Relaxed structures: Cmc21 Al4CO4(010) on C2/m Ga2O3(100)

1 cell of Al4CO4(010) on 3 of Ga2O3(100), with [100] along [001]; the film is strained by +1.3% and +0.5% in the plane and −1.0% along its normal. The learned potential PET-MAD placed the film on the substrate, for up to three pairs of terminations. DFT then relaxed up to 6 Å on each side of the interface, with the rest of the substrate held and the rest of the film rigid, and the same atoms of each slab alone.

The interface (40 Al, 10 C, 48 Ga and 112 O atoms), relaxed in r2SCAN+rVV10:
210
Lattice="0 5.807 0 -9.119 0 0 0 0 57.6" pbc="T T F"
O -7.601 1.219 6.594
O -4.562 1.219 6.594
O -1.522 1.219 6.594
O -7.599 4.522 6.612
O -4.56 4.522 6.612
O -1.52 4.522 6.612
Ga -6.081 5.777 6.871
Ga -3.042 5.777 6.871
Ga -0.002 5.777 6.871
Ga -7.6 2.866 7.471
Ga -4.56 2.866 7.471
Ga -1.52 2.866 7.471
O -6.08 2.854 8.533
O -3.04 2.854 8.533
O -0.001 2.854 8.533
O -6.079 5.8 8.761
O -3.04 5.8 8.761
O 0 5.8 8.761
Ga -7.599 5.769 9.776
Ga -4.559 5.769 9.776
Ga -1.52 5.769 9.776
Ga -6.081 2.958 10.482
Ga -3.042 2.958 10.482
Ga -0.002 2.958 10.482
O -7.601 4.153 10.617
O -4.561 4.153 10.617
O -1.522 4.153 10.617
O -7.6 1.573 10.686
O -4.561 1.573 10.686
O -1.521 1.573 10.686
O -6.079 2.749 12.505
O -3.04 2.749 12.505
O 0 2.749 12.505
O -6.079 0.141 12.593
O -3.04 0.141 12.593
O 0 0.141 12.593
Ga -7.599 1.353 12.673
Ga -4.559 1.353 12.673
Ga -1.52 1.353 12.673
Ga -6.079 4.341 13.481
Ga -3.04 4.341 13.481
Ga 0 4.341 13.481
O -7.599 4.299 14.52
O -4.559 4.299 14.52
O -1.52 4.299 14.52
O -7.599 1.485 14.604
O -4.559 1.485 14.604
O -1.52 1.485 14.604
Ga -6.079 1.442 15.642
Ga -3.04 1.442 15.642
Ga 0 1.442 15.642
Ga -7.599 4.431 16.45
Ga -4.559 4.431 16.45
Ga -1.52 4.431 16.45
O -6.079 5.643 16.53
O -3.04 5.643 16.53
O 0 5.643 16.53
O -6.079 3.035 16.618
O -3.04 3.035 16.618
O 0 3.035 16.618
O -7.599 4.206 18.447
O -4.559 4.206 18.447
O -1.52 4.206 18.447
O -7.599 1.599 18.535
O -4.559 1.599 18.535
O -1.52 1.599 18.535
Ga -6.079 2.811 18.615
Ga -3.04 2.811 18.615
Ga 0 2.811 18.615
Ga -7.599 5.799 19.422
Ga -4.559 5.799 19.422
Ga -1.52 5.799 19.422
O -6.079 2.943 20.545
O -3.04 2.943 20.545
O 0 2.943 20.545
O -6.079 5.756 20.461
O -3.04 5.756 20.461
O 0 5.756 20.461
Ga -7.599 2.9 21.584
Ga -4.559 2.9 21.584
Ga -1.52 2.9 21.584
Ga -6.079 0.081 22.392
Ga -3.04 0.081 22.392
Ga 0 0.081 22.392
O -7.599 1.293 22.471
O -4.559 1.293 22.471
O -1.52 1.293 22.471
O -7.599 4.492 22.56
O -4.559 4.492 22.56
O -1.52 4.492 22.56
O -3.044 3.081 24.396
O -9.102 5.672 24.397
O -6.092 5.673 24.396
O -3.041 5.652 24.355
O -9.102 3.075 24.493
O -6.091 3.071 24.483
Ga -1.522 4.266 24.545
Ga -7.592 4.286 24.575
Ga -4.566 4.272 24.573
Ga -3.046 1.468 25.219
Ga -9.045 1.462 25.364
Ga -6.124 1.463 25.37
O -4.537 1.434 26.274
O -1.53 1.437 26.256
O -7.586 1.435 26.477
O -7.596 4.384 26.536
O -4.531 4.379 26.506
O -1.575 4.383 26.468
Ga -0.056 4.364 27.477
Ga -6.051 4.368 27.564
Ga -3.032 4.371 27.61
Ga -4.554 1.458 28.148
Ga -1.595 1.46 28.095
O -0.082 0.171 28.422
O -3.065 2.705 28.441
O -0.078 2.744 28.408
O -5.97 0.167 28.486
O -3.063 0.218 28.463
O -5.973 2.751 28.465
Ga -7.487 1.459 28.578
O -1.302 4.354 29.807
Al -0.114 3.027 30.39
Al -0.116 5.702 30.381
C -8.127 1.462 30.492
O -8.241 4.368 31.174
Al -2.289 4.366 31.279
O -1.507 0.085 31.633
Al -6.809 1.459 31.746
O -1.49 2.858 31.667
O -3.759 4.364 32.253
O -6.127 0.03 32.509
O -6.124 2.888 32.504
Al -1.825 1.461 32.616
Al -7.233 4.361 32.639
Al -4.494 3.047 33.297
Al -4.496 5.678 33.298
C -3.485 1.459 33.63
O -0.386 1.446 33.674
C -7.964 4.352 34.477
O -4.93 4.362 34.509
Al -9.007 0.114 34.803
Al -9 2.779 34.799
Al -2.534 1.449 35.331
O -1.483 2.922 35.63
O -1.504 5.77 35.613
O -8.184 1.448 35.679
Al -6.368 4.348 35.677
O -3.622 1.446 36.683
O -6.041 2.921 36.729
Al -1.808 4.351 36.681
O -6.063 5.769 36.745
Al -7.08 1.448 37.034
Al -4.453 0.122 37.57
Al -4.436 2.776 37.569
C -3.404 4.356 37.812
O -0.387 4.36 37.809
C -7.965 1.453 38.757
O -4.948 1.455 38.759
Al -9.013 3.027 38.999
Al -8.996 5.681 39.001
Al -2.521 4.352 39.535
O -1.483 0.019 39.839
O -1.504 2.866 39.823
Al -6.368 1.445 39.886
O -8.184 4.351 39.888
O -6.041 0.018 40.938
Al -1.808 1.447 40.891
O -3.622 4.349 40.892
O -6.063 2.865 40.954
Al -7.08 4.351 41.243
Al -4.453 3.025 41.779
Al -4.436 5.679 41.778
C -3.404 1.452 42.021
O -0.387 1.456 42.018
C -7.965 4.356 42.966
O -4.948 4.359 42.968
Al -9.013 0.124 43.208
Al -8.996 2.778 43.211
Al -2.521 1.449 43.744
O -1.483 2.922 44.048
O -1.504 5.77 44.032
O -8.184 1.448 44.097
Al -6.368 4.348 44.096
O -3.622 1.446 45.102
O -6.041 2.921 45.148
Al -1.808 4.351 45.1
O -6.063 5.769 45.163
Al -7.08 1.448 45.452
Al -4.446 0.113 45.969
Al -4.437 2.78 45.971
C -3.405 4.352 46.248
O -0.411 4.357 46.338
O -4.966 1.448 47.101
C -8.058 1.453 47.149
Al -9.074 3.028 47.535
Al -9.075 5.686 47.536
Al -2.618 4.356 48.036
Al -6.407 1.454 48.157
O -1.591 0.057 48.31
O -1.589 2.848 48.309
O -8.343 4.356 48.599
O -6.109 0.067 49.139
O -6.103 2.843 49.135
Al -2.304 1.453 49.184
O -3.678 4.358 49.424
Al -6.84 4.356 49.562
Al -4.61 3.014 50.226
Al -4.613 5.7 50.226
C -3.62 1.453 50.462
O -5.642 4.357 51.003

The strained slab of Cmc21 Al4CO4(010) alone (40 Al, 10 C and 40 O atoms), relaxed in r2SCAN+rVV10:
90
Lattice="0 5.807 0 -9.119 0 0 0 0 34.56" pbc="T T F"
O -1.073 4.356 6.66
C -8.172 1.455 7.197
Al -0.044 3.019 7.435
Al -0.046 5.698 7.433
Al -2.255 4.359 8.099
O -8.248 4.359 8.258
O -1.536 0.071 8.518
Al -6.857 1.454 8.48
O -1.532 2.843 8.526
O -3.758 4.359 9.06
O -6.131 0.054 9.339
O -6.13 2.855 9.337
Al -1.837 1.455 9.507
Al -7.161 4.358 9.624
Al -4.501 3.033 10.119
Al -4.501 5.685 10.12
C -3.49 1.456 10.511
O -0.406 1.448 10.572
O -4.957 4.359 11.324
C -7.951 4.353 11.414
Al -8.995 0.118 11.698
Al -8.988 2.777 11.695
Al -2.527 1.45 12.212
O -1.468 2.923 12.519
O -1.49 5.77 12.503
O -8.169 1.448 12.569
Al -6.354 4.349 12.567
O -3.608 1.446 13.573
O -6.027 2.922 13.619
Al -1.794 4.351 13.571
O -6.049 5.769 13.635
Al -7.066 1.448 13.924
Al -4.439 0.122 14.46
Al -4.422 2.776 14.459
C -3.39 4.356 14.702
O -0.373 4.36 14.699
C -7.951 1.453 15.647
O -4.934 1.456 15.649
Al -8.999 3.028 15.889
Al -8.982 5.681 15.891
Al -2.507 4.353 16.425
O -1.468 0.019 16.729
O -1.49 2.866 16.713
Al -6.354 1.446 16.776
O -8.169 4.351 16.778
O -6.027 0.018 17.828
Al -1.794 1.448 17.78
O -6.049 2.866 17.844
O -3.608 4.35 17.782
Al -7.066 4.352 18.133
Al -4.439 3.026 18.669
Al -4.422 5.68 18.668
C -3.39 1.453 18.911
O -0.373 1.457 18.908
C -7.951 4.357 19.856
O -4.934 4.359 19.858
Al -8.999 0.124 20.098
Al -8.982 2.778 20.101
Al -2.507 1.449 20.634
O -1.468 2.923 20.938
O -1.49 5.77 20.922
O -8.169 1.448 20.987
Al -6.354 4.349 20.986
O -3.608 1.446 21.992
O -6.027 2.922 22.038
Al -1.794 4.351 21.99
O -6.049 5.769 22.053
Al -7.066 1.448 22.342
Al -4.432 0.114 22.859
Al -4.423 2.78 22.86
C -3.39 4.352 23.138
O -0.397 4.357 23.228
O -4.952 1.449 23.991
C -8.044 1.453 24.039
Al -9.06 3.029 24.425
Al -9.061 5.686 24.426
Al -2.604 4.357 24.926
Al -6.393 1.455 25.047
O -1.577 0.058 25.2
O -1.575 2.849 25.199
O -8.329 4.357 25.489
O -6.094 0.067 26.029
O -6.088 2.843 26.025
Al -2.289 1.453 26.074
O -3.664 4.358 26.314
Al -6.826 4.357 26.452
Al -4.596 3.014 27.116
Al -4.599 5.701 27.116
C -3.606 1.453 27.352
O -5.628 4.357 27.893
